Relaxed structures: SrPdCu4

In SrPdCu4, every Cu atom was replaced by Ni, Zn or Ag. Each began in the structure of SrPdCu4, and the atoms and the lattice relaxed within its symmetry.

SrPdCu4 (P-6m2), relaxed in HSE12s:
{"group": "P-6m2", "cell": {"a": 5.299, "c": 4.208}, "sites": [["Cu", "1e", "2/3", "1/3", 0], ["Cu", "3k", 0.5033, 0.0066, 0.5], ["Pd", "1c", "1/3", "2/3", 0], ["Sr", "1a", 0, 0, 0]]}

SrPdNi4 (P-6m2), spin-polarized, relaxed in HSE12s (doubtful):
{"group": "P-6m2", "cell": {"a": 5.236, "c": 4.395}, "sites": [["Ni", "1e", "2/3", "1/3", 0], ["Ni", "3k", 0.5069, 0.0138, 0.5], ["Pd", "1c", "1/3", "2/3", 0], ["Sr", "1a", 0, 0, 0]]}

SrPdZn4 (P-6m2), relaxed in HSE12s:
{"group": "P-6m2", "cell": {"a": 5.547, "c": 4.33}, "sites": [["Pd", "1c", "1/3", "2/3", 0], ["Sr", "1a", 0, 0, 0], ["Zn", "1e", "2/3", "1/3", 0], ["Zn", "3k", 0.0054, 0.5027, 0.5]]}

SrPdAg4 (P-6m2), relaxed in HSE12s:
{"group": "P-6m2", "cell": {"a": 5.667, "c": 4.646}, "sites": [["Ag", "1e", "2/3", "1/3", 0], ["Ag", "3k", 0.0022, 0.5011, 0.5], ["Pd", "1c", "1/3", "2/3", 0], ["Sr", "1a", 0, 0, 0]]}

SrPdAg4 (P-6m2), held on the lattice of SrPdCu4, relaxed in r2SCAN:
{"group": "P-6m2", "cell": {"a": 5.226, "c": 4.108}, "sites": [["Ag", "1e", "2/3", "1/3", 0], ["Ag", "3k", 0.0008, 0.5004, 0.5], ["Pd", "1c", "1/3", "2/3", 0], ["Sr", "1a", 0, 0, 0]]}

SrPdAg4 (P-6m2), held on the lattice of SrPdCu4, relaxed in PBEsol:
{"group": "P-6m2", "cell": {"a": 5.176, "c": 4.092}, "sites": [["Ag", "1e", "2/3", "1/3", 0], ["Ag", "3k", 0.0008, 0.5004, 0.5], ["Pd", "1c", "1/3", "2/3", 0], ["Sr", "1a", 0, 0, 0]]}

SrPdAg4 (P-6m2), held on the lattice of SrPdCu4, relaxed in HSE12s:
{"group": "P-6m2", "cell": {"a": 5.299, "c": 4.207}, "sites": [["Ag", "1e", "2/3", "1/3", 0], ["Ag", "3k", 0.001, 0.5005, 0.5], ["Pd", "1c", "1/3", "2/3", 0], ["Sr", "1a", 0, 0, 0]]}
